Relaxed surfaces of LaHgPt4 (F-43m)

Miller indices refer to the conventional cell with roughly a = 7.7 Å. A slab's termination, or an adsorbate's site, needn't be the most stable one. Unless it was free, the lattice is the bulk crystal's, which may come from another functional.

A (110) slab with Hg3La beyond the crystal's formula (Hg7La5Pt16), relaxed in r2SCAN:
28
Lattice="5.4356 0 0 0 7.6871 0 0 0 26.5112" pbc="T T F"
Hg 1.459 4.697 7.585
Hg 2.775 1.958 7.773
La 5.403 0.003 8.022
Pt 4.174 4.893 8.001
Pt 5.435 2.828 9.069
Pt 2.639 6.787 9.099
Pt 1.344 0.966 10.54
Pt 4.047 0.952 10.538
La 2.723 3.837 10.61
Hg 5.428 5.74 10.627
Pt 5.415 2.898 11.887
Pt 2.693 6.725 11.869
La 5.415 0.015 13.256
Hg 2.688 1.89 13.256
Pt 1.331 4.795 13.256
Pt 4.064 4.805 13.256
Pt 5.415 2.898 14.624
Pt 2.693 6.725 14.642
La 2.723 3.837 15.901
Hg 5.428 5.74 15.885
Pt 1.344 0.966 15.971
Pt 4.047 0.952 15.973
Pt 5.435 2.828 17.442
Pt 2.639 6.787 17.412
La 5.403 0.003 18.489
Pt 4.174 4.893 18.511
Hg 2.775 1.958 18.738
Hg 1.459 4.697 18.926

A (110) slab with Hg3LaPt2 beyond the crystal's formula (Hg7La5Pt18), relaxed in r2SCAN:
30
Lattice="5.4356 0 0 0 7.6871 0 0 0 29.2437" pbc="T T F"
Hg 0 2.675 7.387
Hg 0 6.092 8.867
Pt 1.369 0.965 9.334
Pt 4.066 0.965 9.334
La 2.718 3.853 9.339
Pt 2.718 6.697 10.496
Pt 0 2.911 10.551
Pt 1.353 4.79 11.888
Pt 4.082 4.79 11.888
La 0 7.642 11.935
Hg 2.718 1.898 11.97
Pt 0 2.904 13.274
Pt 2.718 6.708 13.274
Pt 1.365 0.948 14.622
Pt 4.071 0.948 14.622
La 2.718 3.834 14.622
Hg 0 5.736 14.622
Pt 0 2.904 15.97
Pt 2.718 6.708 15.97
Hg 2.718 1.898 17.273
La 0 7.642 17.309
Pt 1.353 4.79 17.356
Pt 4.082 4.79 17.356
Pt 0 2.911 18.692
Pt 2.718 6.697 18.747
Pt 1.369 0.965 19.91
Pt 4.066 0.965 19.91
La 2.718 3.853 19.905
Hg 0 6.092 20.376
Hg 0 2.675 21.856

A (110) slab with Hg5LaPt2 beyond the crystal's formula (Hg8La4Pt14), relaxed in r2SCAN:
26
Lattice="5.4356 0 0 0 7.6871 0 0 0 26.5259" pbc="T T F"
Hg 0 2.723 7.284
Hg 2.718 6.817 7.481
Hg 0 5.908 8.952
Pt 1.353 0.974 9.253
Pt 4.083 0.974 9.253
La 2.718 3.806 9.301
Pt 0 2.92 10.501
Pt 2.718 6.735 10.516
Pt 1.356 4.789 11.878
Pt 4.08 4.789 11.878
La 0 7.655 11.915
Hg 2.718 1.89 11.975
Pt 0 2.884 13.251
Pt 2.718 6.727 13.274
Pt 1.362 0.945 14.648
Pt 4.074 0.945 14.648
La 2.718 3.812 14.611
Hg 0 5.734 14.551
Pt 0 2.891 16.01
Pt 2.718 6.764 16.025
La 0 7.649 17.225
Pt 1.365 4.818 17.273
Pt 4.071 4.818 17.273
Hg 2.718 2.064 17.574
Hg 0 2.974 19.045
Hg 2.718 6.566 19.242

A (110) slab with Hg4La2Pt2 beyond the crystal's formula (Hg12La10Pt34), relaxed in r2SCAN:
56
Lattice="7.6871 0 0 0 10.8712 0 0 0 26.5112" pbc="T T F"
Hg 2.281 2.708 7.486
Hg 4.729 6.844 7.579
Hg 1.952 8.293 7.721
Pt 4.85 4.096 7.93
La 7.61 0.101 7.996
Pt 4.795 1.393 8.031
La 0.077 5.353 8.025
Pt 4.803 9.559 8.036
Pt 2.779 0.024 9.1
Pt 2.886 5.41 9.113
Pt 6.782 8.083 9.089
Pt 6.774 2.764 9.162
Pt 0.909 1.368 10.541
Pt 0.977 6.8 10.523
Pt 0.905 9.508 10.516
Hg 5.731 0.001 10.631
La 3.807 2.716 10.569
Pt 0.969 4.076 10.565
Hg 5.723 5.446 10.605
La 3.811 8.186 10.578
Pt 6.724 2.745 11.899
Pt 2.89 5.448 11.911
Pt 6.721 8.127 11.873
Pt 2.839 10.866 11.895
Pt 4.781 1.348 13.228
Pt 4.784 9.513 13.23
Hg 1.89 2.718 13.256
Pt 4.781 4.087 13.283
La 7.673 5.447 13.257
Pt 4.784 6.794 13.281
Hg 1.881 8.153 13.256
La 7.673 10.86 13.254
Pt 6.724 2.69 14.612
Pt 2.839 5.441 14.616
Pt 6.721 8.18 14.639
Pt 2.89 10.858 14.601
Pt 0.969 1.36 15.946
La 3.807 2.72 15.942
Hg 5.731 5.435 15.881
La 3.811 8.121 15.934
Hg 5.723 10.861 15.906
Pt 0.909 4.067 15.97
Pt 0.905 6.799 15.995
Pt 0.977 9.506 15.988
Pt 6.774 2.671 17.35
Pt 2.886 0.025 17.398
Pt 2.779 5.412 17.411
Pt 6.782 8.224 17.422
La 0.077 0.082 18.486
Pt 4.795 4.042 18.48
La 7.61 5.335 18.515
Pt 4.803 6.747 18.476
Pt 4.85 1.34 18.581
Hg 1.952 8.014 18.79
Hg 4.729 9.462 18.932
Hg 2.281 2.727 19.025

A (110) slab with HgLaPt2 beyond the crystal's formula (Hg5La5Pt18), relaxed in r2SCAN:
28
Lattice="5.4356 0 0 0 7.6871 0 0 0 26.5112" pbc="T T F"
Hg 2.718 2.236 7.516
Pt 1.36 4.804 8.012
Pt 4.076 4.804 8.012
La 0 7.656 8.002
Pt 0 2.822 9.13
Pt 2.718 6.763 9.161
Pt 1.363 0.93 10.529
Pt 4.073 0.93 10.529
La 2.718 3.793 10.556
Hg 0 5.715 10.62
Pt 0 2.849 11.91
Pt 2.718 6.722 11.898
Hg 2.718 1.877 13.256
Pt 1.353 4.775 13.256
Pt 4.083 4.775 13.256
La 0 7.661 13.256
Pt 0 2.849 14.601
Pt 2.718 6.722 14.614
Hg 0 5.715 15.891
Pt 1.363 0.93 15.982
Pt 4.073 0.93 15.982
La 2.718 3.793 15.956
Pt 0 2.822 17.381
Pt 2.718 6.763 17.35
Pt 1.36 4.804 18.5
Pt 4.076 4.804 18.5
La 0 7.656 18.509
Hg 2.718 2.236 18.995

A (110) slab with Hg9La3Pt2 beyond the crystal's formula (Hg16La10Pt30), relaxed in r2SCAN:
56
Lattice="7.6871 0 0 0 10.8712 0 0 0 26.5112" pbc="T T F"
Hg 4.825 1.511 7.476
Hg 4.675 6.795 7.619
Hg 4.805 9.612 7.574
Hg 2.085 2.843 7.724
Hg 1.836 8.122 7.866
La 0.193 0.096 8.026
La 7.659 5.343 8.01
Pt 4.873 4.143 8.088
Pt 6.746 8.198 9.024
Pt 2.899 0.043 9.079
Pt 6.814 2.612 9.121
Pt 2.758 5.452 9.053
Pt 0.877 6.798 10.504
Pt 0.948 9.518 10.518
Hg 5.746 0.006 10.575
Pt 1.015 1.38 10.59
La 3.847 2.734 10.626
Pt 0.929 4.071 10.554
Hg 5.743 5.453 10.637
La 3.812 8.169 10.644
Pt 6.702 8.191 11.846
Pt 6.722 2.688 11.881
Pt 2.864 5.474 11.875
Pt 2.919 10.832 11.899
Pt 4.786 4.091 13.231
Pt 4.81 6.787 13.222
Pt 4.786 1.344 13.28
Hg 1.892 2.718 13.256
La 0.004 5.439 13.26
Hg 1.839 8.153 13.256
Pt 4.81 9.519 13.289
La 0.004 10.868 13.251
Pt 6.722 2.748 14.63
Pt 2.919 5.475 14.613
Pt 2.864 10.833 14.636
Pt 6.702 8.116 14.665
La 3.847 2.702 15.885
Pt 1.015 4.055 15.921
Hg 5.746 5.43 15.936
La 3.812 8.138 15.867
Hg 5.743 10.854 15.874
Pt 0.929 1.365 15.957
Pt 0.948 6.789 15.993
Pt 0.877 9.508 16.007
Pt 6.814 2.823 17.39
Pt 2.899 5.392 17.432
Pt 6.746 8.109 17.487
Pt 2.758 10.855 17.459
Pt 4.873 1.293 18.423
La 7.659 0.093 18.501
La 0.193 5.34 18.486
Hg 1.836 8.185 18.645
Hg 2.085 2.593 18.787
Hg 4.805 6.695 18.938
Hg 4.675 9.512 18.892
Hg 4.825 3.925 19.035

A (110) slab with Hg3La beyond the crystal's formula (Hg10La8Pt28), relaxed in r2SCAN:
46
Lattice="7.6871 0 0 0 10.8712 0 0 0 29.229" pbc="T T F"
Hg 1.504 8.156 8.149
Hg 6.094 0.031 10.226
Hg 6.093 5.406 10.224
Pt 0.982 1.365 10.738
La 3.81 2.715 10.706
Pt 0.981 4.069 10.737
Pt 0.963 6.788 10.667
La 3.868 8.157 10.702
Pt 0.963 9.521 10.667
Pt 6.652 2.714 11.826
Pt 2.927 5.46 11.867
Pt 6.687 8.157 11.859
Pt 2.92 10.845 11.883
Pt 4.767 1.355 13.25
Pt 4.773 4.082 13.24
La 7.65 5.441 13.242
La 7.648 10.866 13.247
Hg 1.87 2.717 13.331
Pt 4.793 6.791 13.256
Hg 1.888 8.154 13.305
Pt 4.788 9.516 13.266
Pt 6.719 2.722 14.599
Pt 2.884 5.44 14.605
Pt 6.727 8.149 14.624
Pt 2.875 10.868 14.63
Hg 5.713 0.001 15.898
Hg 5.732 5.435 15.924
Pt 0.923 1.363 15.979
La 3.805 2.723 15.982
Pt 0.944 4.074 15.963
Pt 0.95 6.798 15.973
La 3.806 8.148 15.987
Pt 0.929 9.507 15.989
Pt 6.764 2.744 17.346
Pt 2.808 0.004 17.403
Pt 2.843 5.432 17.37
Pt 6.771 8.129 17.362
La 7.653 0.003 18.523
Pt 4.826 1.352 18.491
La 0.025 5.432 18.527
Pt 4.824 9.52 18.492
Pt 4.807 4.068 18.563
Pt 4.806 6.801 18.562
Hg 2.25 2.687 19.003
Hg 2.249 8.183 19.005
Hg 5.347 5.433 21.08
